Relaxed point defects in Ba5Si8O21 (C2/c)

Each is one defect in a periodic cell, named by the atoms that it adds and removes. Nearby atoms may have rearranged, and its site needn't be the most stable one. Unless it was free, the lattice is the bulk crystal's, which may come from another functional.

Bi in place of one Si atom (Ba20BiO84Si31, charge +1), loosely relaxed in r2SCAN:
136
Lattice="0 -9.4117 0 -1.9562 0 13.7809 -16.4512 -2.3529 -0.018" pbc="T T T"
O -11.24 -7.195 0.129
Ba -0.072 -4.715 0.081
O -11.22 -2.534 0.069
Ba -0.053 -0.017 0.064
Ba -3.834 -2.365 0.729
O -15.128 -9.453 0.823
Ba -3.822 -7.078 0.753
O -15.12 -4.743 0.863
O -8.779 -6.988 1.141
O -8.801 -2.245 1.152
Si -10.322 -7.324 1.43
Si -10.342 -2.62 1.404
Ba -7.38 -9.46 1.615
O -2.563 -9.349 1.6
Ba -7.404 -4.782 1.606
O -2.593 -4.645 1.604
O -12.809 -9.37 2.013
O -12.78 -4.71 2.023
O -10.273 -8.847 2.107
O -10.26 -4.125 2.122
Si -14.392 -9.75 2.189
Si -14.372 -5.04 2.223
O -5.888 -7.027 2.468
O -5.898 -2.276 2.469
O -14.425 -11.312 2.661
O -14.429 -6.604 2.693
O -10.937 -6.502 2.733
O -11.017 -1.798 2.677
Si -11.462 -9.653 2.899
Si -11.432 -4.958 2.917
Si -2.062 -5.034 3.038
O -0.436 -4.881 3.032
O -16.853 -2.592 2.993
Si -2.028 -0.347 3.027
O -2.42 -6.601 3.363
O -2.432 -1.903 3.35
O -14.97 -8.972 3.515
O -14.909 -4.256 3.563
Si -15.428 -7.408 3.703
Si -15.396 -2.691 3.716
Si -5.952 -7.407 4
Si -5.959 -2.67 3.997
O -6.47 -4.223 4.142
O -6.49 -8.946 4.167
O -11.614 -9.352 4.447
O -2.545 -8.962 4.361
O -2.601 -4.248 4.368
O -11.593 -4.638 4.459
Si -2.91 -7.402 4.702
Si -2.93 -2.675 4.703
O -4.538 -7.273 4.809
O -4.555 -2.517 4.817
O -7.042 -6.589 4.913
O -7.063 -1.883 4.93
Ba -9.9 -2.507 5.061
Ba -10.01 -7.178 5.248
O -15.324 -7.056 5.248
O -15.328 -2.27 5.241
Si -7.11 -9.726 5.494
Si -7.08 -5.023 5.46
O -8.668 -9.431 5.737
O -8.635 -4.719 5.705
Ba -13.842 -9.411 5.997
Ba -13.814 -4.904 6.037
O -2.297 -7.006 6.106
O -2.304 -2.28 6.1
O -12.543 -2.358 6.617
O -6.224 -9.501 6.807
O -6.189 -4.815 6.774
O -12.204 -6.906 6.947
Ba -1.026 -9.401 6.975
Ba -1.076 -4.71 6.967
Ba -4.766 -7.047 7.63
Ba -4.778 -2.322 7.642
O -16.174 -4.726 7.719
O -16.006 -9.342 7.757
O -9.542 -2.475 7.816
O -9.738 -7.017 7.99
Si -11.286 -6.706 8.239
Bi -11.454 -2.263 8.272
O -3.506 -9.479 8.499
Ba -8.308 -9.241 8.492
O -3.528 -4.769 8.503
Ba -8.241 -4.712 8.463
O -13.641 -9.405 8.896
O -11.333 -5.13 8.876
O -13.849 -4.775 8.869
Si -15.255 -9.072 9.121
Si -15.438 -4.411 9.08
O -11.096 -9.865 9.185
O -6.899 -2.398 9.342
O -6.86 -7.076 9.384
O -15.463 -2.834 9.499
O -15.311 -7.523 9.637
O -11.883 -7.488 9.574
O -17.829 -11.43 9.936
Si -3.005 -9.054 9.937
Si -12.362 -9.019 9.857
O -17.799 -6.933 9.891
Si -12.571 -4.65 9.873
Si -2.971 -4.386 9.932
O -12.224 -3.021 10.012
O -3.477 -7.515 10.244
O -3.328 -2.817 10.254
O -15.761 -9.888 10.447
O -15.951 -5.162 10.441
Si -16.345 -11.415 10.609
Si -16.354 -6.743 10.634
Si -6.947 -6.697 10.922
Si -6.938 -2.016 10.877
O -7.445 -9.875 11.04
O -7.517 -5.168 11.058
O -12.734 -5.176 11.336
O -3.517 -5.161 11.264
O -3.519 -0.467 11.253
O -12.555 -9.299 11.395
Si -3.908 -6.716 11.605
O -5.506 -2.184 11.648
Si -3.876 -2.034 11.585
O -5.537 -6.802 11.73
O -8.022 -7.529 11.833
O -8.033 -2.799 11.818
O -16.253 -2.435 12.129
O -16.288 -7.116 12.171
Ba -10.977 -6.974 12.246
Ba -10.968 -2.16 12.265
Si -8.054 -9.1 12.379
Si -8.131 -4.365 12.377
O -9.611 -9.392 12.634
O -9.698 -4.63 12.603
Ba -14.714 -9.256 13
O -3.285 -7.138 12.992
Ba -14.749 -4.622 13.013
O -3.289 -2.428 12.998
O -7.17 -9.33 13.688
O -7.257 -4.604 13.693

Bi in place of one Si atom (Ba20BiO84Si31, charge -1), loosely relaxed in r2SCAN:
136
Lattice="0 -9.4117 0 -1.9562 0 13.7809 -16.4512 -2.3529 -0.018" pbc="T T T"
O -11.001 -2.442 0.275
Ba -3.63 -7.203 0.751
O -15.079 -4.589 0.813
O -8.398 -2.769 0.777
Ba -3.801 -2.423 0.792
O -8.778 -7.215 1.163
O -16.179 -9.263 1.261
Si -10.378 -7.405 1.281
O -10.659 -9.005 1.446
Si -9.883 -2.8 1.386
Ba -7.571 -9.68 1.631
O -2.222 -9.408 1.62
O -13.53 -9.093 1.585
Ba -7.297 -5.045 1.582
O -2.222 -4.622 1.615
O -12.777 -4.909 2.009
O -10.192 -4.335 1.975
Si -14.948 -9.516 2.209
Si -14.407 -4.995 2.187
O -5.755 -7.122 2.426
O -5.85 -2.25 2.53
O -14.84 -11.139 2.579
O -14.847 -6.511 2.62
Bi -11.864 -10.238 2.706
O -10.935 -6.676 2.677
O -9.841 -1.861 2.724
Si -11.364 -5.099 2.831
Si -2.082 -5.034 3.137
Si -2.044 -0.396 3.142
O -2.509 -6.612 3.324
O -2.582 -1.934 3.334
O -14.771 -4.127 3.527
O -15.085 -8.851 3.725
O -0.531 -0.352 3.734
O -0.634 -4.786 3.848
Si -15.362 -2.632 3.832
Si -15.462 -7.271 3.933
Si -5.97 -7.407 3.966
Si -6.017 -2.629 4.052
O -6.492 -8.939 4.185
O -3.079 -4.283 4.203
O -6.508 -4.181 4.177
O -2.885 -8.972 4.268
O -11.484 -4.682 4.355
O -11.554 -9.341 4.529
Si -3.022 -7.393 4.67
O -7.137 -6.547 4.738
Si -3.084 -2.723 4.68
O -4.629 -7.145 4.87
O -4.661 -2.39 4.944
O -7.136 -1.84 4.959
Ba -10.05 -7.221 5.233
Ba -9.919 -2.453 5.301
O -14.951 -2.226 5.306
O -14.99 -6.832 5.377
Si -7.084 -9.691 5.539
Si -7.109 -5.044 5.461
O -8.617 -9.351 5.848
O -8.642 -4.718 5.787
O -2.299 -7.043 6.033
O -2.297 -2.411 6.017
Ba -13.548 -4.672 6.117
Ba -13.602 -9.372 6.151
O -6.142 -9.497 6.825
Ba -17.396 -7.022 6.838
O -6.186 -4.931 6.769
Ba -17.377 -2.347 6.768
O -12.182 -6.949 6.949
O -12.164 -2.308 6.92
Ba -4.704 -6.987 7.641
O -16.146 -9.432 7.711
O -16.166 -4.673 7.737
Ba -4.684 -2.24 7.685
O -9.736 -7.058 8.041
O -9.736 -2.369 8.074
Si -11.3 -2.06 8.239
Si -11.29 -6.743 8.259
O -3.09 -9.501 8.486
Ba -8.395 -9.308 8.511
O -3.175 -4.701 8.479
Ba -8.358 -4.643 8.483
O -11.375 -9.882 8.734
O -11.345 -5.175 8.815
O -13.859 -4.546 8.943
O -13.87 -9.224 8.976
Si -15.491 -9.033 9.091
Si -15.473 -4.32 9.111
O -6.826 -7.205 9.328
O -6.81 -2.447 9.339
O -15.776 -7.454 9.44
O -15.713 -2.749 9.513
O -11.914 -7.538 9.579
O -11.952 -2.818 9.561
Si -12.419 -9.09 9.72
Si -12.439 -4.373 9.737
Si -2.994 -9.064 10.005
Si -3.04 -4.321 10.01
O -3.468 -7.493 10.122
O -3.519 -2.768 10.225
O -15.999 -9.793 10.447
O -15.956 -5.11 10.466
O -1.527 -9.191 10.709
Si -16.383 -6.67 10.747
O -1.551 -4.437 10.657
Si -16.36 -11.357 10.783
Si -6.953 -6.865 10.868
Si -6.987 -2.126 10.879
O -7.393 -5.302 11.03
O -7.528 -10.008 11.065
O -3.979 -5.154 11.056
O -3.973 -0.417 11.073
O -12.422 -9.5 11.244
O -12.482 -4.735 11.272
Si -4.005 -6.732 11.478
Si -4.044 -1.975 11.563
O -8.089 -7.657 11.746
O -5.577 -7.111 11.714
O -8.112 -2.985 11.704
O -5.629 -2.314 11.772
Ba -10.911 -2.345 12.081
O -15.921 -7.093 12.197
Ba -10.957 -7.026 12.153
O -15.876 -2.281 12.251
Si -8.082 -9.191 12.408
Si -8.033 -4.522 12.351
O -9.555 -4.924 12.606
O -9.625 -9.504 12.697
O -3.228 -7.049 12.806
O -3.298 -2.268 12.924
Ba -14.435 -9.249 12.978
Ba -14.507 -4.599 13.047
O -7.135 -9.366 13.686
O -13.096 -6.873 13.745
O -7.103 -4.647 13.652
Ba -1.976 -4.638 13.745
Ba -1.958 -9.358 13.761

Bi in place of one Si atom (Ba20BiO84Si31, charge -3), loosely relaxed in r2SCAN:
136
Lattice="0 -9.4117 0 -1.9562 0 13.7809 -16.4512 -2.3529 -0.018" pbc="T T T"
Ba -16.421 -7.007 0.015
O -11.137 -2.512 0.197
O -14.849 -9.281 0.761
Ba -3.606 -7.221 0.839
O -15.013 -4.503 0.801
Ba -3.75 -2.482 0.83
O -8.568 -2.577 0.921
O -8.659 -6.949 0.981
O -10.203 -9.01 1.056
Si -10.216 -7.413 1.114
Si -10.099 -2.724 1.414
Ba -7.318 -4.868 1.541
Ba -7.622 -9.558 1.571
O -2.153 -9.464 1.715
O -2.226 -4.571 1.676
O -12.755 -4.97 2.016
O -10.222 -4.315 1.952
O -0.536 -6.36 2.128
Si -15.536 -9.41 2.188
Si -14.374 -4.895 2.193
O -5.801 -7.048 2.453
O -10.823 -6.753 2.547
O -5.862 -2.306 2.512
O -15.518 -11.02 2.563
O -14.903 -6.372 2.638
O -10.292 -1.822 2.744
Si -11.315 -5.203 2.785
Bi -12.323 -10.377 3.028
Si -1.772 -5.289 3.054
Si -2.121 -0.508 3.235
O -2.728 -2.02 3.336
O -2.589 -6.723 3.358
O -14.816 -8.757 3.542
O -14.718 -3.945 3.478
Si -15.542 -2.586 3.876
Si -6.03 -7.385 3.979
Si -15.32 -7.238 3.961
Si -6.029 -2.706 4.029
O -0.673 -0.64 3.976
O -16.949 -7.194 4.056
O -6.649 -4.215 4.144
O -6.542 -8.93 4.153
O -2.845 -4.464 4.208
O -3.003 -9.05 4.311
O -11.427 -4.906 4.339
O -11.506 -9.288 4.656
Si -3.098 -7.457 4.701
Si -3.06 -2.94 4.657
O -7.211 -6.57 4.781
O -4.701 -7.172 4.913
O -4.666 -2.681 4.927
O -7.09 -1.854 4.946
Ba -10.09 -7.264 5.204
Ba -10.024 -2.378 5.236
O -15.139 -2.111 5.331
O -14.762 -6.846 5.382
Si -7.075 -9.709 5.518
Si -7.202 -5.049 5.464
O -8.719 -4.701 5.822
O -8.599 -9.389 5.872
Ba -13.453 -4.597 6.048
O -2.35 -2.494 6.018
O -2.356 -7.14 6.068
Ba -13.575 -9.419 6.153
O -6.115 -9.507 6.791
Ba -17.399 -7.057 6.809
O -6.253 -4.926 6.753
Ba -0.979 -0.041 6.819
O -12.137 -6.889 6.966
O -12.128 -2.293 7.016
Ba -4.742 -7.017 7.641
Ba -4.697 -2.308 7.622
O -16.07 -4.688 7.672
O -16.133 -9.317 7.778
O -9.712 -7.108 8.115
O -9.66 -2.345 8.063
Si -11.266 -6.759 8.29
Si -11.214 -2.043 8.298
O -3.161 -9.504 8.499
Ba -8.338 -9.315 8.519
O -3.454 -4.761 8.475
Ba -8.379 -4.624 8.476
O -11.255 -9.888 8.859
O -11.262 -5.202 8.888
O -13.756 -4.455 8.874
O -13.788 -9.435 8.955
Si -15.377 -4.289 9.034
Si -15.373 -9.047 9.139
O -6.773 -2.404 9.324
O -6.758 -7.174 9.383
O -15.692 -2.724 9.419
O -11.966 -7.56 9.569
O -15.343 -7.478 9.595
O -11.811 -2.831 9.627
Si -12.399 -9.128 9.766
Si -12.375 -4.362 9.75
O -17.762 -6.774 9.916
Si -2.93 -4.344 9.907
Si -2.986 -9.082 10.012
O -3.442 -7.511 10.185
O -3.391 -2.801 10.222
O -15.819 -5.081 10.394
O -15.964 -9.807 10.461
O -17.941 -11.568 10.622
Si -16.289 -6.637 10.626
Si -16.318 -11.376 10.736
Si -6.862 -6.759 10.904
Si -6.901 -2.08 10.867
O -7.405 -5.22 11.001
O -7.319 -9.927 11.076
O -3.918 -0.459 11.102
O -3.474 -5.157 11.222
O -12.445 -9.482 11.301
O -12.501 -4.739 11.272
Si -3.844 -6.717 11.564
Si -3.96 -2.03 11.555
O -5.461 -6.83 11.743
O -8.075 -2.876 11.683
O -5.544 -2.393 11.736
O -7.933 -7.583 11.823
Ba -10.915 -6.978 12.077
O -16.208 -6.974 12.161
O -15.856 -2.393 12.182
Ba -10.966 -2.246 12.166
Si -8.045 -4.42 12.313
Si -7.951 -9.146 12.41
O -9.581 -4.775 12.536
O -9.502 -9.476 12.606
O -3.179 -7.169 12.917
O -3.22 -2.31 12.921
Ba -14.504 -4.674 13.021
Ba -14.361 -9.39 13.328
O -7.132 -4.574 13.617
O -7.051 -9.341 13.715
O -13.08 -6.842 13.669
Ba -18.304 -2.371 13.682

Bi in place of one Si atom (Ba20BiO84Si31, charge -2, atomic moments summing to 0.6 μB), loosely relaxed in r2SCAN:
136
Lattice="0 -9.4117 0 -1.9562 0 13.7809 -16.4512 -2.3529 -0.018" pbc="T T T"
O -11.134 -2.451 0.205
O -14.736 -9.284 0.763
Ba -3.62 -7.232 0.843
O -15.015 -4.542 0.755
Ba -3.701 -2.536 0.834
O -8.56 -2.576 0.914
O -8.69 -7.072 1.075
Si -10.273 -7.396 1.206
O -10.415 -9.001 1.313
Si -10.091 -2.705 1.408
Ba -7.573 -9.59 1.605
Ba -7.336 -4.902 1.559
O -2.145 -4.586 1.636
O -2.119 -9.472 1.674
O -12.764 -4.906 2.029
O -10.227 -4.29 1.953
O -0.482 -6.378 2.078
Si -15.489 -9.432 2.154
Si -14.391 -4.907 2.16
O -15.48 -11.044 2.508
O -5.81 -7.025 2.456
O -5.851 -2.302 2.506
O -10.861 -6.687 2.62
O -14.85 -6.409 2.597
Bi -12.093 -9.972 2.837
Si -11.338 -5.125 2.818
O -10.28 -1.822 2.76
Si -1.725 -5.302 3.023
Si -2.122 -0.481 3.206
O -2.538 -6.733 3.338
O -2.642 -2.023 3.318
O -14.8 -3.98 3.443
O -14.754 -8.794 3.514
Si -15.543 -2.576 3.841
Si -15.265 -7.272 3.92
Si -6.012 -7.355 3.987
O -16.89 -7.235 4.021
Si -5.99 -2.697 4.028
O -0.695 -0.49 4.014
O -3.089 -9.047 4.223
O -6.503 -8.907 4.164
O -2.787 -4.462 4.178
O -6.614 -4.203 4.162
O -11.442 -4.777 4.36
Si -3.004 -2.94 4.633
O -11.461 -9.378 4.713
Si -3.09 -7.464 4.669
O -7.188 -6.551 4.812
O -4.677 -7.111 4.901
O -4.611 -2.673 4.896
O -7.04 -1.836 4.956
Ba -10.031 -7.208 5.248
O -14.69 -6.891 5.337
Ba -9.964 -2.394 5.278
O -15.001 -2.112 5.252
Si -7.036 -9.688 5.526
Si -7.153 -5.03 5.495
O -8.571 -9.375 5.857
O -8.672 -4.686 5.856
O -2.335 -7.194 6.038
O -2.299 -2.506 5.999
Ba -13.485 -4.628 6.08
Ba -13.572 -9.404 6.192
O -6.084 -9.483 6.804
Ba -17.38 -7.096 6.756
O -6.193 -4.899 6.777
Ba -17.398 -2.409 6.797
O -12.119 -6.879 6.97
O -12.14 -2.321 6.964
Ba -4.693 -7.001 7.644
Ba -4.66 -2.29 7.606
O -16.126 -9.48 7.693
O -16.064 -4.731 7.66
O -9.684 -7.06 8.084
O -9.699 -2.323 8.101
Si -11.236 -6.719 8.286
Si -11.265 -2.04 8.27
O -3.127 -9.527 8.498
Ba -8.331 -9.305 8.511
O -3.113 -4.77 8.491
Ba -8.345 -4.592 8.511
O -11.368 -9.861 8.751
O -11.26 -5.159 8.874
O -13.791 -4.538 8.93
O -13.855 -9.189 8.957
Si -15.415 -4.351 9.049
Si -15.483 -9.055 9.071
O -6.752 -2.397 9.335
O -15.813 -7.485 9.396
O -6.755 -7.192 9.37
O -15.711 -2.779 9.419
O -11.896 -7.52 9.585
O -11.904 -2.799 9.597
Si -12.419 -9.066 9.729
Si -12.388 -4.356 9.754
Si -2.987 -9.095 10.013
Si -2.998 -4.36 10.015
O -3.467 -7.532 10.172
O -3.512 -2.81 10.193
O -15.956 -9.835 10.426
O -15.927 -5.129 10.395
O -17.945 -11.565 10.638
Si -16.321 -11.403 10.722
Si -16.346 -6.682 10.72
O -1.521 -4.434 10.695
Si -6.908 -6.84 10.904
Si -6.93 -2.096 10.879
O -7.367 -5.279 11.047
O -7.413 -9.964 11.093
O -3.924 -5.186 11.081
O -3.913 -0.462 11.116
O -12.452 -9.483 11.249
O -12.46 -4.721 11.285
Si -3.967 -6.755 11.533
Si -4.002 -2.034 11.554
O -8.093 -2.945 11.658
O -8.068 -7.629 11.751
O -5.549 -7.089 11.787
O -5.588 -2.353 11.783
Ba -10.929 -6.988 12.13
Ba -10.959 -2.298 12.147
O -15.834 -7.09 12.153
O -15.837 -2.384 12.17
Si -8.03 -4.467 12.339
Si -8.042 -9.163 12.413
O -9.587 -9.503 12.65
O -9.565 -4.827 12.586
O -3.174 -7.076 12.858
O -3.225 -2.35 12.893
Ba -14.481 -4.646 13.027
Ba -14.431 -9.311 13.096
Ba -18.331 -2.386 13.649
O -7.137 -9.305 13.722
Ba -18.345 -7.038 13.725
O -13.066 -6.852 13.715
O -7.123 -4.592 13.65

Bi in place of one Si atom (Ba20BiO84Si31, atomic moments summing to 0.9 μB), loosely relaxed in r2SCAN:
136
Lattice="0 -9.4117 0 -1.9562 0 13.7809 -16.4512 -2.3529 -0.018" pbc="T T T"
O -11.24 -7.187 0.127
Ba -0.059 -4.708 0.08
O -11.211 -2.538 0.065
Ba -0.044 -0.008 0.058
Ba -3.831 -7.067 0.746
Ba -3.843 -2.359 0.725
O -15.139 -9.439 0.829
O -15.118 -4.737 0.862
O -8.767 -6.989 1.139
O -8.793 -2.247 1.163
Si -10.311 -7.328 1.416
Si -10.335 -2.621 1.402
Ba -7.39 -9.458 1.613
O -2.583 -9.343 1.6
Ba -7.422 -4.77 1.6
O -2.582 -4.637 1.603
O -12.806 -9.376 1.989
O -12.772 -4.716 2.015
O -10.264 -8.863 2.062
O -10.258 -4.132 2.107
Si -14.389 -9.74 2.187
Si -14.364 -5.034 2.22
O -5.876 -7.009 2.473
O -5.889 -2.271 2.47
O -14.434 -11.303 2.654
O -14.426 -6.599 2.685
O -10.924 -6.514 2.721
O -11.018 -1.8 2.671
Si -11.453 -9.649 2.875
Si -11.422 -4.971 2.906
O -16.854 -2.611 2.947
O -16.874 -7.244 3.009
Si -2.048 -5.031 3.036
Si -2.028 -0.345 3.017
O -2.439 -1.898 3.349
O -2.416 -6.596 3.359
O -14.947 -8.963 3.522
O -14.897 -4.246 3.558
Si -15.413 -7.401 3.708
Si -15.408 -2.688 3.702
Si -5.938 -7.399 4.003
Si -5.959 -2.667 3.998
O -6.47 -4.219 4.136
O -6.469 -8.94 4.165
O -11.6 -9.304 4.41
O -2.518 -8.955 4.358
O -11.581 -4.67 4.448
O -2.586 -4.243 4.365
Si -2.893 -7.398 4.703
Si -2.926 -2.674 4.705
O -4.52 -7.277 4.809
O -4.551 -2.524 4.816
O -7.016 -6.584 4.927
O -7.053 -1.871 4.928
Ba -9.947 -2.476 5.122
O -15.32 -7.029 5.245
O -15.387 -2.255 5.221
Ba -10.03 -7.15 5.262
Si -7.106 -9.713 5.491
Si -7.085 -5.013 5.459
O -8.661 -9.399 5.713
O -8.642 -4.726 5.682
Ba -13.785 -9.435 6.011
Ba -13.763 -4.848 6.042
O -2.283 -6.996 6.106
O -2.304 -2.275 6.101
O -12.443 -2.285 6.391
O -6.229 -9.496 6.811
O -6.198 -4.789 6.774
Ba -1.013 -9.39 6.984
O -12.203 -6.887 6.971
Ba -1.043 -4.705 6.97
Ba -4.809 -7.046 7.63
Ba -4.802 -2.321 7.64
O -16.17 -4.715 7.707
O -15.992 -9.344 7.76
O -9.554 -2.463 7.796
O -9.734 -7.01 7.978
Si -11.284 -6.728 8.274
Bi -11.534 -2.413 8.271
O -3.512 -9.472 8.498
Ba -8.416 -9.323 8.484
O -3.541 -4.766 8.502
Ba -8.298 -4.659 8.451
O -13.634 -9.414 8.911
O -13.85 -4.762 8.874
O -11.349 -5.197 8.984
Si -15.236 -9.066 9.122
Si -15.435 -4.402 9.07
O -11.097 -9.992 9.265
O -6.865 -7.088 9.385
O -6.87 -2.395 9.363
O -15.491 -2.821 9.479
O -11.832 -7.577 9.574
O -15.321 -7.512 9.623
O -17.837 -11.39 9.932
Si -12.326 -9.099 9.872
Si -3.011 -9.038 9.933
O -17.803 -6.917 9.877
Si -2.974 -4.376 9.925
Si -12.614 -4.714 9.967
O -3.5 -7.504 10.24
O -12.267 -3.145 10.248
O -3.34 -2.809 10.252
O -15.759 -9.876 10.45
O -15.971 -5.146 10.428
Si -16.349 -11.4 10.601
Si -16.356 -6.729 10.622
Si -6.953 -6.687 10.913
Si -6.93 -2.002 10.891
O -7.45 -9.865 11.049
O -7.53 -5.16 11.047
O -12.894 -5.449 11.325
O -3.504 -5.149 11.266
O -3.505 -0.457 11.253
O -12.572 -9.311 11.42
Si -3.914 -6.7 11.602
Si -3.869 -2.02 11.587
O -5.541 -6.764 11.729
O -5.499 -2.151 11.671
O -8.016 -2.793 11.836
O -8.005 -7.515 11.854
O -16.267 -2.432 12.117
O -16.304 -7.106 12.159
Ba -10.982 -6.996 12.226
Ba -10.95 -2.111 12.246
Si -8.043 -9.086 12.392
Si -8.135 -4.364 12.375
O -9.701 -4.626 12.604
O -9.596 -9.366 12.662
Ba -14.691 -9.228 12.987
O -3.29 -7.132 12.988
Ba -14.733 -4.613 13.003
O -3.276 -2.419 12.996
O -7.15 -9.325 13.695
O -7.257 -4.611 13.69

Ga in place of one Si atom (Ba20GaO84Si31, charge -1), loosely relaxed in r2SCAN:
136
Lattice="0 -9.4117 0 -1.9562 0 13.7809 -16.4512 -2.3529 -0.018" pbc="T T T"
O -11.127 -7.213 0.113
O -11.168 -2.439 0.07
O -15.129 -9.316 0.488
Ba -3.669 -7.183 0.781
O -15.099 -4.76 0.776
Ba -3.671 -2.467 0.774
O -8.682 -7.023 1.135
O -8.724 -2.363 1.136
Si -10.222 -7.373 1.423
Si -10.285 -2.647 1.388
Ba -7.372 -9.518 1.612
O -2.145 -9.353 1.641
Ba -7.374 -4.795 1.606
O -2.161 -4.67 1.595
O -10.356 -4.216 1.938
O -12.696 -9.447 1.996
Ga -14.519 -9.677 2.119
O -10.163 -8.901 2.079
O -12.855 -4.95 2.074
Si -14.485 -5.127 2.188
O -14.896 -11.464 2.422
O -5.813 -6.973 2.463
O -5.827 -2.273 2.46
O -14.804 -6.697 2.558
O -10.854 -6.562 2.73
O -10.87 -1.851 2.714
Si -11.378 -9.7 2.874
Si -11.429 -5.035 2.87
Si -2.054 -5.046 3.13
Si -2.036 -0.368 3.161
O -2.503 -6.618 3.321
O -2.578 -1.913 3.316
O -14.993 -4.352 3.537
O -15.084 -8.984 3.726
O -0.605 -4.843 3.84
Si -15.382 -2.762 3.782
Si -15.427 -7.414 3.905
O -0.574 -0.32 3.869
Si -5.984 -7.299 4
Si -6.013 -2.595 3.997
O -2.966 -8.961 4.238
O -6.481 -8.846 4.19
O -3.068 -4.266 4.157
O -6.516 -4.139 4.179
O -11.471 -9.382 4.431
O -11.504 -4.639 4.4
Si -3.033 -7.388 4.669
Si -3.087 -2.711 4.655
O -7.136 -6.486 4.841
O -7.167 -1.769 4.821
O -4.626 -7.066 4.885
O -4.669 -2.362 4.903
O -14.85 -2.352 5.225
Ba -10.01 -7.135 5.278
O -14.941 -6.926 5.336
Ba -10.016 -2.414 5.267
Si -7.099 -9.659 5.499
Si -7.113 -4.954 5.495
O -8.63 -9.315 5.813
O -8.651 -4.628 5.795
O -2.294 -7.062 6.027
O -2.321 -2.424 6.009
Ba -13.625 -9.457 6.066
Ba -13.602 -4.724 6.103
Ba -17.348 -2.361 6.733
O -6.172 -9.536 6.802
Ba -17.361 -7.054 6.788
O -6.184 -4.807 6.795
O -12.158 -6.976 6.95
O -12.161 -2.261 6.967
O -16.103 -4.749 7.638
O -16.099 -9.482 7.656
Ba -4.679 -6.929 7.665
Ba -4.667 -2.236 7.681
O -9.718 -2.334 8.039
O -9.73 -7.044 8.052
Si -11.291 -6.749 8.273
Si -11.275 -2.038 8.279
O -3.105 -9.437 8.474
Ba -8.379 -9.288 8.51
O -3.145 -4.756 8.512
Ba -8.384 -4.586 8.493
O -11.328 -9.883 8.835
O -11.354 -5.179 8.824
O -13.842 -9.239 8.944
O -13.851 -4.466 8.93
Si -15.468 -9.08 9.048
Si -15.479 -4.34 9.03
O -6.834 -7.112 9.326
O -6.821 -2.411 9.334
O -15.801 -7.506 9.377
O -15.853 -2.781 9.367
O -11.917 -7.532 9.597
O -11.885 -2.829 9.609
Si -12.428 -9.082 9.754
Si -12.437 -4.366 9.75
Si -3.025 -9.042 10.006
Si -3.014 -4.353 10.038
O -3.525 -7.486 10.189
O -3.498 -2.794 10.214
O -15.975 -9.855 10.399
O -15.961 -5.139 10.371
Si -16.386 -11.414 10.707
O -1.564 -9.163 10.718
Si -16.348 -6.698 10.693
O -1.525 -4.471 10.692
Si -7.001 -6.793 10.867
Si -6.985 -2.09 10.875
O -4.017 -0.442 11.021
O -7.477 -9.954 11.061
O -7.496 -5.247 11.053
O -3.942 -5.151 11.125
O -12.49 -9.467 11.284
O -12.523 -4.767 11.277
Si -4.048 -6.727 11.55
Si -4.039 -1.989 11.542
O -8.152 -7.617 11.695
O -5.645 -7.027 11.747
O -8.147 -2.906 11.697
O -5.629 -2.337 11.756
O -15.815 -7.081 12.127
O -15.847 -2.444 12.124
Ba -11.002 -6.991 12.169
Ba -11 -2.269 12.172
Si -8.09 -9.14 12.372
Si -8.103 -4.431 12.366
O -9.624 -9.483 12.676
O -9.639 -4.772 12.664
O -3.331 -7.077 12.909
O -3.293 -2.267 12.903
Ba -14.61 -9.385 13.046
Ba -14.58 -4.675 13.036
Ba -18.29 -11.727 13.738
O -7.154 -9.265 13.667
Ba -18.333 -7.105 13.662
O -7.176 -4.558 13.667
